Relaxed crystal structures

Sr2ZnTeO6 (I4/m), relaxed in HSE06:
{"group": "I4/m", "cell": {"a": 5.576, "c": 8.085}, "sites": [["Sr", "4d", 0, 0.5, 0.25], ["Zn", "2a", 0, 0, 0], ["Te", "2b", 0, 0, 0.5], ["O", "4e", 0, 0, 0.2631], ["O", "8h", 0.2187, 0.3032, 0]]}

Sr2GaSbO6 (R3), relaxed in HSE06:
{"group": "R3", "cell": {"a": 5.434, "c": 16.141}, "sites": [["Sr", "3a", 0, 0, 0.362], ["Sr", "3a", 0, 0, 0.627], ["Ga", "3a", 0, 0, 0.1549], ["Sb", "3a", 0, 0, 0.836], ["O", "9b", 0.3271, 0.066, 0.2342], ["O", "9b", 0.6807, 0.9425, 0.76]]}

TlSr2SbO6 (R3), relaxed in HSE06:
{"group": "R3", "cell": {"a": 5.736, "c": 15.831}, "sites": [["Sr", "3a", 0, 0, 0.362], ["Sr", "3a", 0, 0, 0.6306], ["Tl", "3a", 0, 0, 0.1503], ["Sb", "3a", 0, 0, 0.8464], ["O", "9b", 0.3477, 0.0751, 0.2457], ["O", "9b", 0.7205, 0.99, 0.7657]]}

Sr2AlAsO6 (Fm-3m), relaxed in HSE06:
{"group": "Fm-3m", "cell": {"a": 7.526}, "sites": [["Sr", "8c", 0.25, 0.25, 0.25], ["Al", "4a", 0, 0, 0], ["As", "4b", 0.5, 0.5, 0.5], ["O", "24e", 0.256, 0, 0]]}

Sr2AlSbO6 (P4/mmm), relaxed in HSE06:
{"group": "P4/mmm", "cell": {"a": 5.483, "c": 3.924}, "sites": [["Sr", "2e", 0, 0.5, 0.5], ["Al", "1a", 0, 0, 0], ["Sb", "1c", 0.5, 0.5, 0], ["O", "1b", 0, 0, 0.5], ["O", "1d", 0.5, 0.5, 0.5], ["O", "4j", 0.2498, 0.2498, 0]]}
